Relaxed structures from a DFT study of these cases:
- an O vacancy with added 2 H near the interface of amorphous HfO2 on amorphous InGaZnO4
- an O vacancy near the interface of amorphous HfO2 on amorphous InGaZnO4

They can include metastable forms and reference structures, such as a clean host or a free molecule. Learned potentials proposed many of the starting structures, and made any amorphous part.

A periodic cell (Ga20H2Hf40In20O159Zn20, charge +2), relaxed in r2SCAN:
261
Lattice="11 0 0 0 11 0 0 0 26.3517" pbc="T T T"
O 7.9 1.058 0.05
O 6.069 8.405 0.086
In 1.721 9.324 0.259
O 4.37 5.741 0.445
O 5.178 0.102 0.472
Ga 0.85 4.34 0.731
O 3.445 8.285 0.682
In 9.557 2.154 0.928
O 10.356 5.595 0.879
Zn 5.237 2.04 1.025
O 0.21 7.966 1.12
O 7.624 9.794 1.522
Zn 6.978 7.517 1.601
O 7.177 5.44 1.681
In 4.843 9.589 1.841
In 1.881 1.052 1.938
In 9.692 9.575 1.877
O 0.737 10.307 1.855
O 0.719 2.837 1.984
O 1.834 5.372 1.987
Zn 7.273 0.61 2.076
O 3.654 2.167 2.21
Ga 8.985 5.521 2.246
In 3.633 6.617 2.247
O 8.79 7.473 2.295
O 6.636 2.434 2.36
Ga 0.65 6.781 2.481
O 9.263 0.842 2.649
O 9.216 3.669 2.655
O 5.364 7.766 2.786
O 3.196 10.455 2.847
Zn 2.953 3.788 2.912
Zn 6.196 4.223 2.908
O 1.982 7.84 3.132
O 5.845 10.877 3.401
O 4.508 4.899 3.461
O 10.452 5.943 3.64
Ga 1.602 9.626 3.593
Zn 4.226 0.947 3.731
In 0.098 3.859 3.801
Zn 8.139 2.467 3.872
O 10.342 9.301 3.936
O 1.219 0.634 4.103
O 7.663 6.004 4.524
In 9.124 7.618 4.525
In 10.186 0.392 4.607
O 1.99 4.018 4.59
In 5.79 7.211 4.764
O 3.671 6.835 4.943
Ga 6.832 10.399 4.851
O 6.754 3.294 5.03
O 7.297 8.674 4.987
O 8.159 0.706 5.228
O 10.187 2.65 5.201
O 3.728 1.751 5.4
O 2.052 9.444 5.449
In 3.649 4.821 5.558
Ga 7.258 4.831 5.888
In 2.014 0.642 6.099
Zn 5.415 2.185 6.071
Ga 2.993 8.02 6.13
O 5.968 0.103 6.338
O 5.633 5.622 6.32
O 9.916 7.536 6.481
O 10.954 10.763 6.503
O 4.754 8.481 6.713
Zn 0.387 8.819 6.768
Ga 10.626 3.071 6.945
Ga 7.723 0.997 7.086
O 0.065 4.783 7.435
O 8.326 4.912 7.394
O 1.825 7.448 7.416
Ga 4.868 10.152 7.475
O 0.988 1.941 7.617
O 3.276 4.501 7.583
Ga 9.754 6.114 7.585
O 6.447 2.27 7.704
Zn 5.544 6.975 7.728
O 3.136 10.743 7.713
O 9.181 2.185 7.766
Zn 1.737 5.62 8.076
O 8.444 10.616 8.073
In 10.387 0.412 8.444
O 7.192 7.275 8.686
O 0.582 9.555 8.836
In 7.793 3.477 8.911
O 5.73 10.409 9.061
Zn 2.011 2.283 9.172
In 7.555 9.198 9.248
Ga 2.365 10.005 9.249
Ga 4.184 4.535 9.266
O 4.508 6.439 9.262
O 10.239 6.682 9.335
Zn 5.489 1.401 9.435
O 3.921 2.681 9.564
O 6.087 4.477 10.05
O 3.63 8.905 9.991
O 2.399 5.391 10.121
Ga 10.886 8.342 10.056
O 2.148 0.47 10.294
O 7.172 1.959 10.254
O 10.082 0.95 10.417
In 6.327 6.601 10.542
Ga 3.142 7.146 10.522
O 8.981 3.978 10.609
O 9.266 9.048 10.598
Ga 9.619 5.696 10.779
O 1.324 2.753 10.964
O 1.378 7.894 11.06
O 6.49 8.772 11.101
Ga 4.918 9.851 11.073
O 5.066 0.676 11.317
In 8.29 0.652 11.342
Zn 0.634 0.603 11.553
In 3.384 1.829 11.569
Ga 1.691 4.411 11.634
O 8.171 6.434 11.636
Zn 6.776 3.354 11.672
O 10.979 5.205 11.917
O 4.546 6.759 11.88
O 3.471 3.904 12.178
In 9.858 3.219 12.436
In 8.565 8.454 12.531
O 0.286 9.944 12.562
O 4.227 9.408 12.758
O 7.892 2.175 12.884
Ga 4.418 5.247 12.865
Ga 1.048 8.312 12.936
O 8.07 10.508 13.017
O 10.744 1.538 13.206
O 6.179 4.54 13.18
O 2.634 1.014 13.328
O 2.013 6.674 13.419
O 10.378 7.478 13.361
Zn 5.523 8.244 13.435
O 1.137 3.905 13.609
Zn 7.827 5.831 13.696
O 7.221 7.627 13.863
Zn 10.257 10.688 13.942
O 9.354 4.591 14.005
Hf 0.225 5.727 14.118
Zn 3.269 10.314 14.108
Hf 1.399 2.098 14.45
Hf 7.419 0.934 14.598
O 4.252 5.49 14.714
O 1.857 8.84 14.723
O 5.64 2.248 15.076
Hf 5.721 4.224 15.225
Hf 2.997 7.144 15.235
O 4.736 8.191 15.302
O 8.949 10.833 15.384
O 0.664 0.301 15.514
O 8.407 2.327 15.705
O 6.079 10.803 15.698
O 7.309 5.226 15.798
O 1.663 5.671 15.807
O 2.841 2.552 15.859
O 0.042 2.769 15.929
O 10.207 5.983 15.924
O 3.344 10.695 16.029
Hf 9.282 4.187 16.183
Hf 4.499 1.225 16.5
Hf 9.982 1.105 16.561
Hf 5.884 9.002 16.727
Hf 1.364 9.736 16.695
O 7.604 8.022 16.856
O 2.478 7.835 17.138
O 10.869 8.244 17.097
O 5.071 4.314 17.252
Hf 0.636 6.393 17.434
Hf 1.779 3.304 17.495
H 4.464 5.041 17.488
O 10.934 4.315 17.66
O 5.233 7.259 17.85
O 10.517 10.577 17.808
O 8.383 4.555 17.938
Hf 7.027 6.169 17.864
O 5.875 1.441 17.999
Hf 9.127 8.783 18.098
O 9.356 1.94 18.299
O 3.489 2.221 18.269
O 2.3 10.254 18.344
O 2.177 5.122 18.539
O 5.151 9.828 18.483
O 7.976 10.386 18.505
O 1.039 1.95 18.679
Hf 3.586 8.434 19.008
O 8.216 7.161 19.122
Hf 5.272 3.083 19.167
Hf 9.875 3.717 19.312
H 6.163 5.041 19.291
O 10.633 6.126 19.312
Hf 6.365 0.17 19.727
Hf 9.738 0.387 19.654
Hf 2.588 0.806 19.684
O 1.679 7.776 19.675
O 10.005 9.014 19.937
O 6.91 2.485 20.169
O 4.621 1.288 20.361
Hf 1.41 5.773 20.362
O 8.659 4.736 20.507
O 0.61 0.149 20.616
O 4.241 7.39 20.582
O 3.104 9.882 20.587
O 0.455 4.036 20.711
O 9.779 2.148 20.763
O 4.386 3.948 20.765
O 8.135 0.134 20.883
Hf 9.274 6.636 20.903
Hf 0.804 9.103 21.039
O 2.34 2.057 21.347
O 6 9.887 21.401
O 0.144 7.045 21.738
Hf 7.518 3.584 21.756
O 7.95 7.814 21.831
Hf 0.445 2.238 21.883
Hf 4.532 5.765 21.851
O 2.446 5.881 22.064
O 6.482 5.287 22.159
Hf 4.15 2.335 22.343
Hf 4.188 9.285 22.288
Hf 7.949 9.762 22.379
O 10.097 9.56 22.547
O 2.104 8.686 22.585
O 4.07 0.246 22.838
O 8.916 5.591 22.839
O 6.158 2.468 22.891
O 5.053 7.43 23.107
O 8.71 2.887 23.236
O 4.096 4.267 23.267
O 0.644 0.807 23.446
O 0.411 3.391 23.524
Hf 7.253 6.736 23.549
Hf 1.482 6.997 23.504
O 8.526 0.111 23.992
O 7.261 8.764 24.081
O 3.255 2.095 24.29
Hf 9.689 4.398 24.346
Hf 10.409 10.421 24.375
O 3.946 9.295 24.522
O 6.126 0.315 24.57
Hf 7.328 1.988 24.582
O 0.053 6.025 24.599
O 2.935 6.367 24.704
O 5.868 5.841 24.849
Hf 4.128 0.259 24.913
O 0.611 8.623 24.886
Hf 1.204 2.051 25.018
O 8.459 6.363 25.243
Hf 3.991 4.356 25.255
Hf 4.567 7.441 25.351
O 8.216 3.62 25.583
O 5.545 3.073 25.75
Hf 7.28 10.026 25.784
O 10.793 0.793 25.907
O 10.73 3.332 25.924
Hf 10.126 7.273 25.888
O 9.297 9.252 25.891
O 2.251 3.68 26.035
O 2.378 0.396 26.133
Zn 6.861 4.863 26.227

A periodic cell (Ga20H2Hf40In20O159Zn20, charge +4), relaxed in r2SCAN:
261
Lattice="11 0 0 0 11 0 0 0 26.3517" pbc="T T T"
O 7.888 1.077 0.065
O 5.984 8.46 0.089
In 1.639 9.355 0.288
O 4.276 5.798 0.447
O 5.155 0.148 0.526
O 3.369 8.328 0.734
Ga 0.824 4.358 0.766
O 10.273 5.574 0.812
In 9.499 2.19 0.996
Zn 5.226 2.116 1.064
O 0.149 7.981 1.123
O 7.576 9.811 1.535
Zn 6.947 7.548 1.579
O 7.137 5.468 1.667
In 4.812 9.617 1.894
In 9.648 9.605 1.919
O 0.698 10.336 1.889
In 1.849 1.08 2.008
O 0.708 2.876 2.032
O 1.782 5.418 2.003
Zn 7.239 0.622 2.123
O 3.635 2.19 2.236
Ga 8.946 5.537 2.241
In 3.59 6.633 2.32
O 8.759 7.495 2.281
O 6.635 2.454 2.383
Ga 0.617 6.833 2.503
O 9.232 0.846 2.682
O 9.185 3.689 2.679
O 5.338 7.778 2.788
Zn 2.914 3.802 2.935
Zn 6.182 4.251 2.895
O 3.168 10.485 2.885
O 1.945 7.876 3.164
O 5.82 10.895 3.442
O 4.488 4.902 3.46
O 10.413 5.966 3.623
Ga 1.575 9.655 3.636
Zn 4.207 0.98 3.768
In 0.067 3.896 3.842
Zn 8.121 2.486 3.926
O 10.314 9.313 3.964
O 1.194 0.647 4.147
O 7.646 5.992 4.516
In 9.098 7.622 4.535
O 1.966 4.051 4.611
In 10.165 0.399 4.656
In 5.777 7.205 4.764
O 3.65 6.834 4.936
Ga 6.809 10.397 4.886
O 7.273 8.669 4.996
O 6.733 3.277 5.081
O 10.155 2.664 5.223
O 8.142 0.694 5.267
O 3.71 1.773 5.44
O 2.04 9.457 5.485
In 3.65 4.812 5.569
Ga 7.249 4.829 5.898
In 2.005 0.65 6.146
Zn 5.402 2.173 6.124
Ga 2.975 8.015 6.135
O 5.623 5.626 6.317
O 5.961 0.087 6.388
O 9.901 7.542 6.485
O 10.944 10.774 6.548
O 4.737 8.467 6.725
Zn 0.37 8.828 6.784
Ga 10.604 3.074 6.97
Ga 7.72 0.971 7.125
O 0.059 4.786 7.437
O 8.325 4.893 7.399
O 1.812 7.452 7.432
Ga 4.86 10.124 7.511
O 3.279 4.489 7.593
Ga 9.742 6.112 7.579
O 0.966 1.949 7.666
Zn 5.545 6.973 7.728
O 6.438 2.235 7.76
O 9.173 2.167 7.792
O 3.145 10.758 7.753
Zn 1.737 5.613 8.059
O 8.457 10.613 8.14
In 10.386 0.437 8.502
O 7.213 7.237 8.677
In 7.794 3.456 8.936
O 0.579 9.585 8.882
O 5.75 10.35 9.097
Zn 1.971 2.302 9.23
Ga 4.19 4.498 9.27
O 4.544 6.403 9.272
O 10.248 6.7 9.321
In 7.597 9.143 9.26
Ga 2.368 10.005 9.273
Zn 5.526 1.38 9.445
O 3.899 2.645 9.577
O 3.641 8.876 9.955
O 6.1 4.405 10.068
O 2.427 5.373 10.119
Ga 10.895 8.336 10.067
O 2.164 0.473 10.341
O 7.231 1.898 10.294
O 10.089 0.962 10.517
O 9.101 3.941 10.529
In 6.365 6.52 10.515
Ga 3.171 7.123 10.505
Ga 9.686 5.662 10.741
O 9.28 9.033 10.663
O 1.197 2.785 11.002
O 1.401 7.875 11.049
Ga 4.966 9.817 11.008
O 6.534 8.71 11.127
O 5.131 0.641 11.324
In 8.286 0.529 11.396
Zn 0.664 0.506 11.588
In 3.442 1.776 11.569
Ga 1.743 4.42 11.641
O 8.213 6.345 11.61
Zn 6.767 3.179 11.735
O 0.034 5.233 11.911
O 4.587 6.68 11.884
O 3.508 3.841 12.124
In 10.061 3.082 12.219
In 8.547 8.345 12.577
O 0.37 9.911 12.628
O 4.249 9.337 12.666
Ga 4.476 5.146 12.848
O 7.948 2.042 12.934
Ga 1.091 8.261 12.914
O 8.207 10.404 13.129
O 6.178 4.386 13.185
O 10.837 1.491 13.274
Zn 5.517 8.079 13.283
O 2.757 1.004 13.369
O 2.032 6.635 13.401
O 10.399 7.461 13.377
Zn 7.864 5.594 13.532
O 1.248 3.917 13.589
O 7.188 7.403 13.841
O 9.505 4.437 13.959
Zn 3.363 10.25 14.029
Zn 10.292 10.635 13.978
Hf 0.185 5.699 14.075
Hf 1.488 2.121 14.414
Hf 7.537 0.859 14.657
O 4.244 5.401 14.7
O 1.926 8.796 14.714
O 5.726 2.203 15.141
Hf 3.01 7.051 15.197
O 4.694 8.162 15.151
Hf 5.712 4.162 15.3
O 9.097 10.788 15.527
O 0.781 0.313 15.569
O 7.464 4.998 15.562
O 6.132 10.742 15.672
O 8.516 2.241 15.768
O 1.558 5.67 15.773
O 2.949 2.566 15.864
O 0.181 2.785 15.931
O 10.017 6.048 15.966
O 3.459 10.614 15.977
Hf 9.391 4.055 16.148
Hf 4.511 1.187 16.475
O 7.825 8.409 16.514
Hf 10.136 1.132 16.634
Hf 5.862 8.907 16.554
Hf 1.514 9.726 16.585
O 10.971 8.35 17.01
Hf 7.684 6.431 17.114
O 2.603 7.822 17.152
O 5.815 6.837 17.261
O 5.275 4.184 17.386
Hf 0.576 6.416 17.386
Hf 1.834 3.373 17.474
O 10.951 4.324 17.635
H 5.224 5.157 17.59
O 8.465 4.664 17.875
Hf 9.221 9.083 17.906
O 5.866 1.237 18.041
O 10.558 10.698 17.974
O 9.399 2.073 18.322
O 3.508 2.171 18.285
O 2.375 10.312 18.294
O 5.199 9.437 18.443
O 2.144 5.191 18.485
O 7.974 10.525 18.547
O 1.076 1.978 18.616
O 8.413 7.366 18.762
Hf 5.416 2.877 19.138
Hf 3.35 8.503 19.071
O 10.69 6.148 19.243
Hf 9.859 3.919 19.358
Hf 2.508 0.861 19.627
Hf 9.588 0.575 19.716
O 1.461 8.002 19.656
Hf 6.246 10.828 19.711
O 9.893 9.08 19.946
O 7.051 3.133 20.1
Hf 1.478 5.963 20.326
O 3.78 6.926 20.27
O 4.851 1.291 20.426
H 3.312 3.769 20.418
O 0.554 0.278 20.608
O 4.245 3.98 20.591
O 0.582 4.111 20.64
O 8.8 5.059 20.64
Hf 9.286 7.019 20.587
O 3.159 9.938 20.591
O 9.764 2.319 20.816
O 7.938 0.223 20.921
Hf 0.635 9.249 21.128
O 2.436 2.108 21.315
O 5.913 9.711 21.406
O 0.052 7.156 21.686
Hf 0.5 2.356 21.864
Hf 7.616 3.861 21.901
O 7.987 7.815 21.889
O 6.306 5.425 22.005
Hf 4.363 5.86 21.957
O 2.266 5.842 22.157
Hf 4.226 2.299 22.431
Hf 4.072 9.395 22.419
Hf 7.894 9.799 22.424
O 10.044 9.648 22.522
O 2.04 8.736 22.563
O 4.096 0.307 22.914
O 6.205 2.619 22.884
O 4.884 7.523 23.009
O 4.025 4.249 23.22
O 8.508 5.34 23.178
O 8.775 2.8 23.313
O 0.643 0.855 23.44
O 0.459 3.431 23.543
Hf 1.342 7.048 23.523
Hf 7.12 6.791 23.562
O 8.475 0.108 24.009
O 7.111 8.837 24.055
O 3.284 2.121 24.346
Hf 9.719 4.285 24.411
Hf 10.372 10.478 24.415
O 10.842 6.096 24.521
O 6.09 0.388 24.599
Hf 7.327 2.028 24.616
O 3.848 9.363 24.589
O 2.829 6.443 24.686
O 5.704 5.875 24.792
O 0.541 8.672 24.887
Hf 4.113 0.308 25.046
Hf 1.211 2.039 25.051
Hf 3.963 4.38 25.254
O 8.209 6.636 25.387
Hf 4.434 7.485 25.451
O 8.2 3.643 25.661
O 5.507 3.128 25.766
Hf 7.243 10.062 25.806
O 10.784 0.779 25.914
Hf 9.996 7.303 25.917
O 9.247 9.317 25.896
O 10.733 3.273 25.976
O 2.218 3.728 26.037
O 2.346 0.452 26.191
Zn 6.89 5.004 26.166

A periodic cell (Ga20H2Hf40In20O159Zn20), relaxed in r2SCAN:
261
Lattice="11 0 0 0 11 0 0 0 26.3517" pbc="T T T"
O 7.881 1.02 0.037
O 5.998 8.387 0.03
In 1.666 9.31 0.237
O 4.244 5.741 0.406
O 5.158 0.077 0.461
Ga 0.845 4.308 0.746
O 3.387 8.285 0.699
O 10.284 5.512 0.788
Zn 5.243 2.035 1.04
In 9.496 2.153 0.958
O 0.21 7.916 1.081
Zn 6.964 7.497 1.539
O 7.554 9.759 1.514
O 7.144 5.411 1.672
O 0.718 10.284 1.831
In 4.828 9.573 1.858
In 9.658 9.578 1.866
In 1.857 1.033 1.971
O 0.723 2.831 2.006
O 1.793 5.371 1.981
Zn 7.266 0.577 2.115
O 3.648 2.139 2.199
Ga 8.96 5.5 2.224
O 8.797 7.459 2.187
O 6.667 2.412 2.332
In 3.613 6.581 2.295
Ga 0.645 6.791 2.483
O 9.268 0.768 2.609
O 9.205 3.644 2.654
O 5.361 7.739 2.751
O 3.179 10.437 2.847
Zn 2.941 3.74 2.946
Zn 6.204 4.191 2.943
O 1.97 7.833 3.143
O 4.49 4.872 3.422
O 5.822 10.862 3.404
O 10.421 5.94 3.594
Ga 1.58 9.613 3.605
Zn 4.205 0.926 3.749
In 0.088 3.862 3.822
Zn 8.145 2.473 3.923
O 10.344 9.278 3.91
O 1.202 0.608 4.093
O 7.672 6.005 4.474
In 9.13 7.608 4.514
In 10.175 0.366 4.623
O 1.98 4.037 4.599
In 5.795 7.229 4.755
O 3.672 6.818 4.918
O 7.314 8.684 4.942
Ga 6.82 10.406 4.861
O 6.718 3.329 4.992
O 8.144 0.73 5.201
O 10.171 2.633 5.2
O 3.703 1.748 5.396
O 2.05 9.431 5.451
In 3.68 4.796 5.568
Ga 7.273 4.849 5.867
In 2.003 0.633 6.117
Zn 5.382 2.209 6.091
Ga 2.999 8.002 6.12
O 5.962 0.112 6.34
O 5.658 5.655 6.308
O 9.937 7.537 6.462
O 10.954 10.762 6.515
O 4.766 8.48 6.686
Zn 0.397 8.819 6.794
Ga 10.63 3.068 6.95
Ga 7.732 1.01 7.085
O 0.09 4.784 7.402
O 8.347 4.918 7.366
O 1.844 7.447 7.425
Ga 4.874 10.144 7.478
O 0.986 1.937 7.642
O 3.298 4.494 7.599
Ga 9.778 6.115 7.572
O 6.455 2.283 7.693
Zn 5.572 6.994 7.733
O 3.143 10.737 7.719
O 9.185 2.19 7.775
O 8.464 10.612 8.041
Zn 1.756 5.611 8.076
In 10.386 0.427 8.484
O 7.226 7.293 8.686
In 7.797 3.506 8.908
O 0.598 9.561 8.856
O 5.741 10.405 9.065
Zn 2.037 2.272 9.184
Ga 4.212 4.528 9.275
O 4.534 6.447 9.267
O 10.301 6.669 9.321
In 7.597 9.213 9.273
Ga 2.386 9.998 9.258
Zn 5.514 1.396 9.42
O 3.943 2.659 9.566
O 3.657 8.898 9.993
O 6.096 4.482 10.055
O 2.433 5.379 10.137
Ga 10.929 8.321 10.066
O 2.188 0.451 10.328
O 7.177 1.993 10.262
O 10.055 0.966 10.482
In 6.37 6.593 10.534
Ga 3.177 7.137 10.529
O 9.06 3.966 10.56
O 9.316 9.025 10.635
Ga 9.681 5.679 10.762
O 1.347 2.726 10.992
O 1.419 7.887 11.089
O 6.517 8.763 11.128
Ga 4.945 9.846 11.065
In 8.201 0.562 11.323
O 5.144 0.664 11.342
Zn 0.643 0.601 11.548
In 3.44 1.798 11.575
Ga 1.746 4.386 11.641
O 8.227 6.405 11.622
Zn 6.748 3.304 11.691
O 0.028 5.189 11.925
O 4.58 6.74 11.901
O 3.549 3.878 12.144
In 9.861 3.149 12.364
In 8.598 8.417 12.55
O 0.385 9.979 12.627
O 4.236 9.398 12.747
O 7.923 2.122 12.893
Ga 4.505 5.2 12.858
Ga 1.091 8.323 12.957
O 8.203 10.49 13.11
O 6.242 4.504 13.178
O 10.814 1.565 13.268
O 2.747 1.032 13.386
O 10.43 7.476 13.379
Zn 5.525 8.175 13.357
O 2.034 6.691 13.472
O 1.276 3.936 13.599
Zn 7.846 5.77 13.635
O 7.223 7.572 13.823
Zn 10.23 10.716 13.91
O 9.415 4.548 13.993
Hf 0.247 5.693 14.088
Zn 3.328 10.304 14.125
Hf 1.476 2.134 14.435
Hf 7.509 0.962 14.637
O 4.28 5.463 14.707
O 1.915 8.85 14.769
O 5.714 2.248 15.073
O 4.732 8.162 15.25
Hf 5.742 4.226 15.311
Hf 3.017 7.082 15.255
O 9.051 10.88 15.478
O 0.775 0.355 15.581
O 8.502 2.365 15.734
O 7.37 5.287 15.739
O 6.157 10.852 15.729
O 1.69 5.592 15.85
O 2.934 2.593 15.873
O 0.154 2.853 15.925
O 10.236 6.008 15.903
O 3.504 10.678 16.067
Hf 9.279 4.246 16.195
Hf 4.561 1.289 16.509
Hf 10.108 1.183 16.601
O 7.506 8.152 16.736
Hf 5.772 9.073 16.668
Hf 1.381 9.734 16.666
O 10.857 8.299 17.031
O 2.452 7.817 17.149
O 5.446 4.301 17.275
Hf 0.626 6.431 17.396
Hf 1.801 3.383 17.455
O 10.881 4.304 17.714
Hf 6.855 6.154 17.755
O 5.154 7.365 17.875
Hf 9.051 8.879 17.919
O 10.491 10.609 17.851
O 8.343 4.627 17.964
O 5.94 1.48 18.05
O 9.35 1.979 18.323
O 3.554 2.319 18.3
O 2.321 10.247 18.329
O 1.11 1.891 18.52
O 5.1 9.879 18.514
O 7.946 10.438 18.52
O 2.11 5.177 18.575
O 8.124 7.266 18.94
Hf 5.454 3.225 19.049
Hf 3.547 8.458 19.005
O 10.597 6.221 19.207
Hf 9.739 3.795 19.348
H 6.172 5.247 19.329
Hf 2.598 0.859 19.6
Hf 6.274 0.101 19.721
Hf 9.639 0.433 19.652
O 1.649 7.843 19.689
O 9.92 8.961 19.881
O 7.042 2.931 20.175
Hf 1.28 5.83 20.341
O 4.741 1.378 20.414
H 3.29 3.801 20.438
O 0.569 0.213 20.569
O 0.453 4.023 20.642
O 4.201 4.108 20.571
Hf 9.219 6.959 20.624
O 3.056 9.97 20.6
O 8.784 4.976 20.675
O 4.173 7.525 20.687
O 9.765 2.184 20.774
O 8.03 0.191 20.891
Hf 0.768 9.175 21.016
O 2.387 2.124 21.275
O 5.952 9.841 21.412
O 0.034 7.091 21.689
Hf 0.458 2.226 21.84
Hf 7.573 3.809 21.911
O 7.941 7.786 21.908
O 2.322 5.896 22.036
Hf 4.405 5.91 21.977
O 6.313 5.388 22.057
Hf 4.112 9.29 22.282
Hf 4.203 2.246 22.374
Hf 7.898 9.781 22.388
O 10.057 9.613 22.47
O 2.023 8.701 22.557
O 4.062 0.246 22.847
O 6.173 2.564 22.898
O 4.014 4.226 23.194
O 8.519 5.311 23.192
O 4.987 7.484 23.177
O 8.757 2.76 23.284
O 0.661 0.785 23.409
O 0.441 3.357 23.506
Hf 1.335 7.023 23.484
Hf 7.134 6.763 23.616
O 8.494 0.089 23.982
O 7.207 8.81 24.065
O 3.283 2.071 24.305
Hf 9.733 4.231 24.385
Hf 10.378 10.411 24.356
O 6.097 0.317 24.545
O 10.85 6.044 24.507
O 3.829 9.3 24.535
Hf 7.321 1.964 24.594
O 2.833 6.387 24.614
O 5.737 5.769 24.821
O 0.54 8.608 24.852
Hf 4.11 0.23 24.959
Hf 1.219 1.988 25.021
Hf 3.986 4.305 25.213
O 8.215 6.595 25.422
Hf 4.438 7.421 25.411
O 8.223 3.574 25.649
O 5.524 3.047 25.738
Hf 7.244 10.015 25.788
O 10.786 0.735 25.859
O 10.752 3.227 25.949
Hf 10.012 7.251 25.918
O 9.272 9.282 25.899
O 2.227 3.674 25.999
O 2.355 0.404 26.137
Zn 6.897 4.908 26.189
